Relaxed structures from a DFT study of Se on O's site in Ta2O5 (C2/c)

They can include metastable forms and reference structures, such as a clean host or a free molecule. Learned potentials proposed many of the starting structures, and made any amorphous part.

A periodic cell (O49SeTa20, charge +2), relaxed in DD-RSH-CAM:
70
Lattice="6.4114 -7.3006 0.0282 -7.7548 -2.4335 5.341 -5.068 -7.3006 -5.3974" pbc="T T T"
Ta -0.784 -13.404 -4.15
O -5.394 -6.734 -4.05
Ta -3.699 -11.021 -3.967
Ta -3.637 -6.082 -3.963
O -1.79 -14.952 -3.372
O -1.74 -10.035 -3.382
O 2.209 -11.803 -2.864
O -4.222 -9.503 -2.837
O -0.829 -12.372 -2.655
O -7.274 -10.048 -2.649
O -0.824 -7.525 -2.567
O 3.181 -9.289 -2.055
O -3.24 -11.805 -2.034
O -3.32 -6.934 -2.035
Ta -1.441 -10.8 -1.615
O 0.333 -10.144 -1.467
Ta -7.866 -8.54 -1.519
O -6.073 -7.988 -1.482
Ta 2.161 -10.745 -1.378
Ta -1.464 -6.075 -1.432
Ta -4.212 -13.37 -1.264
O -5.998 -12.684 -1.313
Ta -4.273 -8.524 -1.31
O 0.309 -5.439 -1.262
Ta 2.057 -6.19 -1.15
O -2.384 -14.242 -0.681
O -8.826 -11.82 -0.678
O -2.434 -9.424 -0.661
O -2.646 -4.58 -0.696
O 3.956 -6.984 -0.632
Se -5.695 -5.384 -0.463
O -4.92 -9.972 -0.175
O -4.874 -14.816 -0.119
O 1.445 -7.658 -0.113
O 1.48 -2.711 -0.081
O -0.944 -12.031 -0.034
O -1.51 -2.242 0.048
O -7.84 -14.342 0.099
O -7.862 -9.443 0.079
O -1.501 -7.032 0.116
O -3.771 -12.396 0.614
O -10.347 -10.043 0.639
O -4.013 -2.807 0.615
O -3.983 -7.618 0.668
O 2.426 -5.244 0.703
Ta -8.471 -10.896 1.197
Ta -2.212 -3.709 1.211
O -6.689 -11.555 1.324
Ta -2.102 -8.486 1.278
Ta -8.54 -6.138 1.252
O -0.395 -4.338 1.31
Ta -4.912 -10.872 1.392
O -0.346 -9.188 1.382
Ta 1.431 -8.571 1.503
O -6.779 -6.84 1.546
Ta -4.97 -6.333 1.78
O -3.103 -10.011 2.007
O -9.506 -7.597 2.001
O -3.184 -5.249 2.027
O -5.586 -9.411 2.532
O 0.823 -7.031 2.582
O -5.61 -4.663 2.615
O -8.523 -5.048 2.709
O -2.134 -7.509 2.814
O -4.632 -2.117 3.334
O -4.622 -7.021 3.524
Ta -2.729 -10.913 3.945
Ta -2.686 -6.032 3.997
O -0.966 -10.26 4.08
Ta -5.62 -3.674 4.149

A periodic cell (O49SeTa20, charge +1, net moment 1 μB), relaxed in DD-RSH-CAM:
70
Lattice="6.4114 -7.3006 0.0282 -7.7548 -2.4335 5.341 -5.068 -7.3006 -5.3974" pbc="T T T"
Ta -0.775 -13.405 -4.116
O -5.381 -6.699 -4.006
Ta -3.6 -6.044 -3.967
Ta -3.644 -10.989 -3.949
O -1.787 -14.953 -3.378
O -1.775 -10.051 -3.374
O 2.244 -11.742 -2.911
O -4.232 -9.475 -2.829
O -7.287 -10.051 -2.653
O -0.848 -12.384 -2.617
O -0.806 -7.533 -2.566
O -3.275 -11.809 -2.028
O 3.193 -9.257 -2.038
O -3.29 -6.929 -2.041
Ta -1.446 -10.891 -1.466
Ta -7.883 -8.554 -1.488
O -6.095 -8.023 -1.458
Ta -1.445 -6.052 -1.45
Ta 2.174 -10.734 -1.382
O 0.344 -10.213 -1.408
Ta -4.23 -13.377 -1.274
O -6.013 -12.691 -1.329
Ta -4.265 -8.501 -1.3
O 0.338 -5.428 -1.284
Ta 2.083 -6.176 -1.157
O -2.418 -14.264 -0.685
O -8.836 -11.84 -0.689
O -2.443 -9.377 -0.693
O -2.536 -4.518 -0.733
O 3.973 -6.966 -0.626
Se -5.352 -5.548 -0.613
O -4.903 -14.862 -0.17
O -4.908 -9.982 -0.181
O 1.462 -7.646 -0.117
O 1.478 -2.71 -0.098
O -7.843 -14.339 0.11
O -1.41 -11.916 0.075
O -7.888 -9.487 0.078
O -1.5 -7.006 0.106
O -1.498 -2.195 0.078
O -10.354 -10.055 0.631
O -4.004 -2.812 0.599
O -3.918 -12.464 0.654
O -3.963 -7.677 0.725
O 2.441 -5.229 0.707
Ta -8.507 -10.952 1.236
Ta -8.531 -6.063 1.224
Ta -2.175 -3.706 1.208
O -6.705 -11.562 1.344
O -0.337 -9.182 1.348
Ta -2.114 -8.481 1.26
O -0.363 -4.309 1.328
Ta -4.919 -10.887 1.379
Ta 1.436 -8.571 1.486
O -6.778 -6.794 1.491
Ta -4.983 -6.28 1.742
O -3.094 -10.023 1.999
O -9.509 -7.612 1.969
O -3.169 -5.25 2.014
O -5.589 -9.417 2.542
O 0.818 -7.039 2.569
O -5.605 -4.65 2.593
O -2.114 -7.523 2.814
O -8.545 -5.075 2.756
O -4.639 -2.125 3.326
O -4.595 -7.025 3.487
Ta -2.73 -10.903 3.948
Ta -2.696 -6.053 3.993
O -0.958 -10.255 4.065
Ta -5.616 -3.664 4.159

A periodic cell (O49SeTa20), relaxed in DD-RSH-CAM:
70
Lattice="6.4114 -7.3006 0.0282 -7.7548 -2.4335 5.341 -5.068 -7.3006 -5.3974" pbc="T T T"
Ta -0.786 -13.39 -4.115
O -5.384 -6.682 -3.989
Ta -3.589 -6.046 -3.973
Ta -3.644 -10.944 -3.904
O -1.786 -14.947 -3.38
O -1.776 -10.038 -3.357
O 2.247 -11.746 -2.932
O -4.228 -9.447 -2.766
O -7.309 -10.055 -2.656
O -0.863 -12.376 -2.612
O -0.738 -7.526 -2.581
O -3.197 -6.964 -2.1
O -3.284 -11.81 -2.018
O 3.179 -9.29 -2.025
Ta -7.915 -8.557 -1.49
O -6.13 -8.049 -1.47
Ta -1.431 -6.056 -1.455
O -6.038 -12.71 -1.353
Ta -1.446 -10.885 -1.435
Ta 2.165 -10.781 -1.373
O 0.343 -10.211 -1.401
Ta -4.253 -13.372 -1.27
O 0.349 -5.42 -1.284
Ta -4.279 -8.411 -1.247
Ta 2.107 -6.122 -1.185
O -2.424 -14.257 -0.681
O -8.843 -11.845 -0.7
O -2.434 -9.365 -0.69
O -2.478 -4.508 -0.741
O 3.977 -6.96 -0.625
Se -5.303 -5.613 -0.636
O -4.905 -14.881 -0.187
O -4.903 -9.962 -0.163
O 1.478 -7.607 -0.111
O 1.47 -2.687 -0.071
O -7.851 -14.337 0.102
O -1.507 -11.878 0.114
O -7.895 -9.49 0.072
O -1.502 -7.012 0.102
O -1.496 -2.18 0.097
O -10.345 -10.058 0.621
O -4.002 -2.819 0.596
O -3.962 -12.485 0.653
O 2.441 -5.197 0.712
O -3.937 -7.756 0.779
Ta -8.5 -10.956 1.238
Ta -8.518 -6.07 1.232
Ta -2.164 -3.701 1.204
O -6.707 -11.576 1.318
O -0.322 -9.194 1.331
Ta -2.115 -8.501 1.266
Ta -4.922 -10.899 1.376
O -0.352 -4.29 1.35
Ta 1.438 -8.556 1.458
O -6.8 -6.812 1.515
Ta -4.983 -6.214 1.631
O -3.086 -10.054 2.009
O -9.515 -7.621 1.959
O -3.154 -5.248 1.989
O -5.586 -9.443 2.558
O 0.822 -7.042 2.573
O -5.601 -4.653 2.601
O -2.091 -7.542 2.817
O -8.554 -5.093 2.773
O -4.655 -2.124 3.32
O -4.584 -7.021 3.445
Ta -2.75 -10.913 3.947
Ta -2.738 -6.071 3.966
O -0.972 -10.265 4.06
Ta -5.624 -3.663 4.156
